Relaxed surfaces of Sc5Rh2 (C2/c)

Miller indices refer to the conventional cell with roughly a = 14.7 Å, b = 6.1 Å, c = 6.7 Å, beta = 96.8°. A slab's termination, or an adsorbate's site, needn't be the most stable one. Unless it was free, the lattice is the bulk crystal's, which may come from another functional.

A (111) slab with O added as an adsorbate (1 O, 12 Rh and 30 Sc atoms), relaxed in r2SCAN with the first 21 atoms held:
43
Lattice="7.9655 0 0 -1.6039 8.8595 0 0 0 26.6456" pbc="T T F"
Sc 5.854 1.267 6.382
Sc 0.551 8.403 6.4
Sc 5.841 4.711 6.603
Rh -1.208 7.116 7.474
Sc 3.851 7.105 7.616
Rh -0.461 2.984 7.681
Sc 0.892 5.29 7.831
Sc 2.368 2.38 7.9
Rh 4.102 0.393 8.029
Rh 3.722 4.654 8.196
Sc 7.702 0.541 8.7
Sc 5.286 2.699 9.156
Sc 6.106 5.822 9.566
Sc 0.741 7.963 9.583
Sc 0.32 3.269 10.369
Sc 2.883 5.33 10.539
Sc 3.654 8.552 10.642
Sc 3.054 1.843 11.388
Rh 6.268 2.091 11.556
Rh 5.253 6.75 11.905
Sc 0.257 0.187 11.966
Sc 0.034 5.963 12.187
Rh 1.39 8.268 12.264
Rh 2.007 4.06 12.572
Sc 5.18 4.305 12.729
Sc 2.995 6.464 13.511
Sc 5.371 0.806 13.609
Sc -0.028 2.88 13.744
Sc 2.152 0.342 14.642
Sc 5.912 7.037 14.569
Sc 2.95 3.451 14.983
Sc 0.575 5.606 15.51
Rh 4.55 1.467 15.944
Sc 5.858 3.778 16.134
Rh 4.108 5.721 16.114
Sc 7.355 0.834 16.326
Rh 0.616 3.105 16.274
Sc 2.805 7.862 16.573
Rh -0.169 7.884 16.679
Sc 6.03 6.588 17.733
Sc 2.494 1.55 17.76
Sc 2.437 4.639 18.005
O 2.706 3.046 18.921

A (111) slab (12 Rh and 30 Sc atoms), relaxed in r2SCAN with the first 21 atoms held:
42
Lattice="7.9655 0 0 -1.6039 8.8595 0 0 0 26.6456" pbc="T T F"
Sc 5.854 1.267 6.382
Sc 0.551 8.403 6.4
Sc 5.841 4.711 6.603
Rh -1.208 7.116 7.474
Sc 3.851 7.105 7.616
Rh -0.461 2.984 7.681
Sc 0.892 5.29 7.831
Sc 2.368 2.38 7.9
Rh 4.102 0.393 8.029
Rh 3.722 4.654 8.196
Sc 7.702 0.541 8.7
Sc 5.286 2.699 9.156
Sc 6.106 5.822 9.566
Sc 0.741 7.963 9.583
Sc 0.32 3.269 10.369
Sc 2.883 5.33 10.539
Sc 3.654 8.552 10.642
Sc 3.054 1.843 11.388
Rh 6.268 2.091 11.556
Rh 5.253 6.75 11.905
Sc 0.257 0.187 11.966
Sc 0.036 5.959 12.179
Rh 1.403 8.256 12.238
Rh 1.996 4.054 12.591
Sc 5.203 4.302 12.759
Sc 3 6.458 13.506
Sc 5.376 0.82 13.611
Sc -0.025 2.879 13.777
Sc 2.154 0.324 14.577
Sc 5.917 7.043 14.564
Sc 2.974 3.446 14.995
Sc 0.558 5.602 15.45
Rh 4.528 1.491 15.959
Rh 4.152 5.755 16.121
Sc 7.359 0.857 16.309
Sc 5.891 3.767 16.253
Rh 0.753 3.163 16.467
Sc 2.798 7.899 16.537
Rh -0.109 7.888 16.666
Sc 2.407 1.429 17.546
Sc 6.098 6.607 17.749
Sc 2.413 4.87 17.77

A (111) slab with O2H added as an adsorbate (1 H, 2 O, 12 Rh and 30 Sc atoms), relaxed in r2SCAN with the first 21 atoms held:
45
Lattice="7.9655 0 0 -1.6039 8.8595 0 0 0 26.6456" pbc="T T F"
Sc 5.854 1.267 6.382
Sc 0.551 8.403 6.4
Sc 5.841 4.711 6.603
Rh -1.208 7.116 7.474
Sc 3.851 7.105 7.616
Rh -0.461 2.984 7.681
Sc 0.892 5.29 7.831
Sc 2.368 2.38 7.9
Rh 4.102 0.393 8.029
Rh 3.722 4.654 8.196
Sc 7.702 0.541 8.7
Sc 5.286 2.699 9.156
Sc 6.106 5.822 9.566
Sc 0.741 7.963 9.583
Sc 0.32 3.269 10.369
Sc 2.883 5.33 10.539
Sc 3.654 8.552 10.642
Sc 3.054 1.843 11.388
Rh 6.268 2.091 11.556
Rh 5.253 6.75 11.905
Sc 0.257 0.187 11.966
Sc 0.035 5.968 12.164
Rh 1.381 8.276 12.259
Rh 2.052 4.093 12.605
Sc 5.157 4.308 12.716
Sc 3.031 6.515 13.514
Sc 5.37 0.849 13.645
Sc -0.012 2.878 13.653
Sc 5.91 7.024 14.628
Sc 2.181 0.382 14.662
Sc 2.963 3.496 15.056
Sc 0.635 5.623 15.379
Rh 4.522 1.444 16.008
Sc 5.902 3.782 16.044
Rh 4.166 5.722 16.092
Rh 0.568 3.062 16.152
Sc 7.322 0.803 16.366
Sc 2.78 7.793 16.646
Rh -0.109 7.887 16.666
Sc 2.414 1.666 17.782
Sc 6.286 6.451 17.865
Sc 1.198 4.568 18.335
O 2.055 3.064 19.037
O -0.57 5.298 19.223
H 6.975 4.78 19.918

A (111) slab with H added as an adsorbate (1 H, 12 Rh and 30 Sc atoms), relaxed in r2SCAN with the first 21 atoms held:
43
Lattice="7.9655 0 0 -1.6039 8.8595 0 0 0 26.6456" pbc="T T F"
Sc 5.854 1.267 6.382
Sc 0.551 8.403 6.4
Sc 5.841 4.711 6.603
Rh -1.208 7.116 7.474
Sc 3.851 7.105 7.616
Rh -0.461 2.984 7.681
Sc 0.892 5.29 7.831
Sc 2.368 2.38 7.9
Rh 4.102 0.393 8.029
Rh 3.722 4.654 8.196
Sc 7.702 0.541 8.7
Sc 5.286 2.699 9.156
Sc 6.106 5.822 9.566
Sc 0.741 7.963 9.583
Sc 0.32 3.269 10.369
Sc 2.883 5.33 10.539
Sc 3.654 8.552 10.642
Sc 3.054 1.843 11.388
Rh 6.268 2.091 11.556
Rh 5.253 6.75 11.905
Sc 0.257 0.187 11.966
Sc 0.038 5.964 12.191
Rh 1.403 8.263 12.248
Rh 2.004 4.059 12.574
Sc 5.203 4.309 12.732
Sc 2.997 6.461 13.514
Sc 5.36 0.814 13.616
Sc -0.022 2.872 13.751
Sc 2.152 0.311 14.607
Sc 5.913 7.025 14.571
Sc 2.988 3.424 14.959
Sc 0.573 5.594 15.507
Rh 4.523 1.471 15.982
Rh 4.126 5.722 16.128
Sc 5.881 3.768 16.194
Sc 7.336 0.833 16.307
Rh 0.715 3.104 16.327
Sc 2.784 7.861 16.592
Rh -0.172 7.895 16.665
Sc 2.433 1.505 17.634
Sc 6.025 6.613 17.751
Sc 2.509 4.6 17.856
H 2.723 2.979 18.997

A (111) slab with H added as an adsorbate (1 H, 12 Rh and 30 Sc atoms), relaxed in r2SCAN with the first 21 atoms held:
43
Lattice="7.9655 0 0 -1.6039 8.8595 0 0 0 26.6456" pbc="T T F"
Sc 5.854 1.267 6.382
Sc 0.551 8.403 6.4
Sc 5.841 4.711 6.603
Rh -1.208 7.116 7.474
Sc 3.851 7.105 7.616
Rh -0.461 2.984 7.681
Sc 0.892 5.29 7.831
Sc 2.368 2.38 7.9
Rh 4.102 0.393 8.029
Rh 3.722 4.654 8.196
Sc 7.702 0.541 8.7
Sc 5.286 2.699 9.156
Sc 6.106 5.822 9.566
Sc 0.741 7.963 9.583
Sc 0.32 3.269 10.369
Sc 2.883 5.33 10.539
Sc 3.654 8.552 10.642
Sc 3.054 1.843 11.388
Rh 6.268 2.091 11.556
Rh 5.253 6.75 11.905
Sc 0.257 0.187 11.966
Sc 0.019 5.949 12.164
Rh 1.379 8.245 12.23
Rh 1.955 4.057 12.581
Sc 5.174 4.294 12.776
Sc 2.976 6.473 13.526
Sc 5.407 0.801 13.592
Sc -0.048 2.855 13.802
Sc 5.895 7.041 14.513
Sc 2.187 0.275 14.615
Sc 2.897 3.475 14.997
Sc 0.505 5.626 15.389
Rh 4.445 1.506 15.85
Rh 4.1 5.713 16.074
Sc 5.839 3.754 16.249
Sc 7.356 0.795 16.38
Rh 0.659 3.183 16.468
Sc 3.03 7.949 16.714
Rh 0.062 7.825 16.76
Sc 2.403 1.427 17.501
Sc 2.195 5.011 17.735
Sc 5.995 6.749 17.719
H 4.81 8.421 17.813

A (111) slab with S added as an adsorbate (12 Rh, 1 S and 30 Sc atoms), relaxed in r2SCAN with the first 21 atoms held:
43
Lattice="7.9655 0 0 -1.6039 8.8595 0 0 0 26.6456" pbc="T T F"
Sc 5.854 1.267 6.382
Sc 0.551 8.403 6.4
Sc 5.841 4.711 6.603
Rh -1.208 7.116 7.474
Sc 3.851 7.105 7.616
Rh -0.461 2.984 7.681
Sc 0.892 5.29 7.831
Sc 2.368 2.38 7.9
Rh 4.102 0.393 8.029
Rh 3.722 4.654 8.196
Sc 7.702 0.541 8.7
Sc 5.286 2.699 9.156
Sc 6.106 5.822 9.566
Sc 0.741 7.963 9.583
Sc 0.32 3.269 10.369
Sc 2.883 5.33 10.539
Sc 3.654 8.552 10.642
Sc 3.054 1.843 11.388
Rh 6.268 2.091 11.556
Rh 5.253 6.75 11.905
Sc 0.257 0.187 11.966
Sc 0.038 5.96 12.192
Rh 1.398 8.26 12.239
Rh 1.98 4.048 12.589
Sc 5.195 4.302 12.779
Sc 2.985 6.462 13.484
Sc 5.383 0.818 13.586
Sc -0.034 2.892 13.803
Sc 2.133 0.406 14.565
Sc 5.896 7.024 14.562
Sc 2.98 3.472 15
Sc 0.558 5.628 15.514
Rh 4.612 1.519 15.929
Rh 4.131 5.751 16.125
Sc 7.361 0.834 16.286
Sc 5.872 3.79 16.393
Rh 0.819 2.995 16.51
Sc 2.803 7.909 16.455
Rh -0.141 7.958 16.592
Sc 2.535 1.431 17.537
Sc 2.437 4.898 17.846
Sc 6.12 6.599 17.772
S -0.198 4.641 18.009

A (111) slab with S added as an adsorbate (12 Rh, 1 S and 30 Sc atoms), relaxed in r2SCAN with the first 21 atoms held:
43
Lattice="7.9655 0 0 -1.6039 8.8595 0 0 0 26.6456" pbc="T T F"
Sc 5.854 1.267 6.382
Sc 0.551 8.403 6.4
Sc 5.841 4.711 6.603
Rh -1.208 7.116 7.474
Sc 3.851 7.105 7.616
Rh -0.461 2.984 7.681
Sc 0.892 5.29 7.831
Sc 2.368 2.38 7.9
Rh 4.102 0.393 8.029
Rh 3.722 4.654 8.196
Sc 7.702 0.541 8.7
Sc 5.286 2.699 9.156
Sc 6.106 5.822 9.566
Sc 0.741 7.963 9.583
Sc 0.32 3.269 10.369
Sc 2.883 5.33 10.539
Sc 3.654 8.552 10.642
Sc 3.054 1.843 11.388
Rh 6.268 2.091 11.556
Rh 5.253 6.75 11.905
Sc 0.257 0.187 11.966
Sc 0.019 5.949 12.194
Rh 1.381 8.255 12.233
Rh 1.999 4.041 12.566
Sc 5.175 4.302 12.74
Sc 2.974 6.484 13.456
Sc 5.375 0.834 13.627
Sc -0.032 2.878 13.761
Sc 2.184 0.265 14.62
Sc 5.94 7.044 14.576
Sc 2.948 3.381 14.957
Sc 0.629 5.605 15.518
Rh 4.04 5.691 15.822
Rh 4.521 1.454 15.993
Sc 5.904 3.772 16.16
Sc 7.37 0.886 16.297
Rh 0.747 3.172 16.453
Rh -0.232 7.883 16.643
Sc 2.83 7.871 16.825
Sc 2.391 1.443 17.544
Sc 2.727 4.916 17.833
Sc 5.803 6.619 17.798
S 3.674 6.895 19.091

A (111) slab with S added as an adsorbate (12 Rh, 1 S and 30 Sc atoms), relaxed in r2SCAN with the first 21 atoms held:
43
Lattice="7.9655 0 0 -1.6039 8.8595 0 0 0 26.6456" pbc="T T F"
Sc 5.854 1.267 6.382
Sc 0.551 8.403 6.4
Sc 5.841 4.711 6.603
Rh -1.208 7.116 7.474
Sc 3.851 7.105 7.616
Rh -0.461 2.984 7.681
Sc 0.892 5.29 7.831
Sc 2.368 2.38 7.9
Rh 4.102 0.393 8.029
Rh 3.722 4.654 8.196
Sc 7.702 0.541 8.7
Sc 5.286 2.699 9.156
Sc 6.106 5.822 9.566
Sc 0.741 7.963 9.583
Sc 0.32 3.269 10.369
Sc 2.883 5.33 10.539
Sc 3.654 8.552 10.642
Sc 3.054 1.843 11.388
Rh 6.268 2.091 11.556
Rh 5.253 6.75 11.905
Sc 0.257 0.187 11.966
Sc 0.014 5.952 12.142
Rh 1.373 8.253 12.247
Rh 1.978 4.072 12.611
Sc 5.189 4.301 12.82
Sc 2.982 6.463 13.501
Sc 5.399 0.817 13.568
Sc -0.025 2.858 13.771
Sc 2.179 0.303 14.637
Sc 5.875 7.102 14.556
Sc 2.924 3.481 15.077
Sc 0.494 5.611 15.3
Rh 4.586 1.54 15.871
Rh 4.103 5.716 16.105
Sc 7.469 0.904 16.335
Sc 5.937 3.776 16.266
Rh 0.752 3.225 16.51
Sc 2.961 7.959 16.549
Rh -0.105 7.782 16.735
Sc 2.615 1.444 17.631
Sc 5.981 6.609 17.679
Sc 2.078 5.276 17.846
S 1.467 7.76 18.6
